Relaxed surfaces of LaNb4S8 (P63/mmc)

Miller indices refer to the conventional cell with roughly a = 6.8 Å, c = 14.5 Å. A slab's termination, or an adsorbate's site, needn't be the most stable one. Unless it was free, the lattice is the bulk crystal's, which may come from another functional.

A (0001) slab with OH added as an adsorbate (1 H, 4 La, 16 Nb, 1 O and 32 S atoms), relaxed in RPBE with the first 43 atoms held:
54
Lattice="6.7898 0 0 0 11.7604 0 0 0 30.3929" pbc="T T F"
La 0 11.738 6.97
S 3.395 9.794 8.632
S 1.74 1.009 8.688
S 5.05 1.009 8.688
S 0 3.932 8.674
S 3.395 3.943 8.709
S 1.702 6.86 8.705
S 5.088 6.86 8.705
S 0 9.726 8.682
Nb 0 5.87 10.243
Nb 3.395 5.895 10.247
Nb 1.762 8.821 10.245
Nb 5.028 8.821 10.245
Nb 1.673 2.987 10.259
Nb 5.117 2.987 10.259
Nb 0 11.749 10.252
Nb 3.395 11.685 10.256
S 1.715 0.986 11.804
S 5.075 0.986 11.804
S 0 3.93 11.827
S 3.395 3.924 11.832
S 1.688 6.875 11.825
S 5.102 6.875 11.825
S 0 9.766 11.795
S 3.395 9.798 11.845
La 0 11.737 13.922
La 3.395 5.904 13.971
S 0 7.843 16.048
S 0 1.956 16.061
S 3.395 1.95 16.066
S 1.68 4.895 16.089
S 5.11 4.895 16.089
S 3.395 7.875 16.098
S 1.707 10.766 16.068
S 5.083 10.766 16.068
Nb 3.395 0.01 17.65
Nb 1.722 2.893 17.634
Nb 5.068 2.893 17.634
Nb 3.395 5.891 17.641
Nb 0 5.955 17.637
Nb 1.633 8.819 17.647
Nb 5.156 8.819 17.647
Nb 0 11.745 17.646
S 0 1.943 19.189
S 3.395 1.886 19.232
S 1.641 4.927 19.184
S 5.149 4.927 19.184
S 0 7.86 19.227
S 3.395 7.864 19.173
S 1.696 10.774 19.187
S 5.094 10.774 19.187
La 3.397 3.958 21.078
O 3.414 4.006 23.207
H 3.415 4.031 24.174

A (0001) slab (4 La, 16 Nb and 32 S atoms), relaxed in RPBE with the first 43 atoms held:
52
Lattice="6.7898 0 0 0 11.7604 0 0 0 30.3929" pbc="T T F"
La 0 11.738 6.97
S 3.395 9.794 8.632
S 1.74 1.009 8.688
S 5.05 1.009 8.688
S 0 3.932 8.674
S 3.395 3.943 8.709
S 1.702 6.86 8.705
S 5.088 6.86 8.705
S 0 9.726 8.682
Nb 0 5.87 10.243
Nb 3.395 5.895 10.247
Nb 1.762 8.821 10.245
Nb 5.028 8.821 10.245
Nb 1.673 2.987 10.259
Nb 5.117 2.987 10.259
Nb 0 11.749 10.252
Nb 3.395 11.685 10.256
S 1.715 0.986 11.804
S 5.075 0.986 11.804
S 0 3.93 11.827
S 3.395 3.924 11.832
S 1.688 6.875 11.825
S 5.102 6.875 11.825
S 0 9.766 11.795
S 3.395 9.798 11.845
La 0 11.737 13.922
La 3.395 5.904 13.971
S 0 7.843 16.048
S 0 1.956 16.061
S 3.395 1.95 16.066
S 1.68 4.895 16.089
S 5.11 4.895 16.089
S 3.395 7.875 16.098
S 1.707 10.766 16.068
S 5.083 10.766 16.068
Nb 3.395 0.01 17.65
Nb 1.722 2.893 17.634
Nb 5.068 2.893 17.634
Nb 3.395 5.891 17.641
Nb 0 5.955 17.637
Nb 1.633 8.819 17.647
Nb 5.156 8.819 17.647
Nb 0 11.745 17.646
S 3.395 1.831 19.237
S 0 1.947 19.207
S 1.608 4.946 19.185
S 5.183 4.946 19.185
S 0 7.867 19.234
S 3.395 7.859 19.184
S 1.692 10.77 19.192
S 5.098 10.77 19.192
La 3.395 3.935 20.752
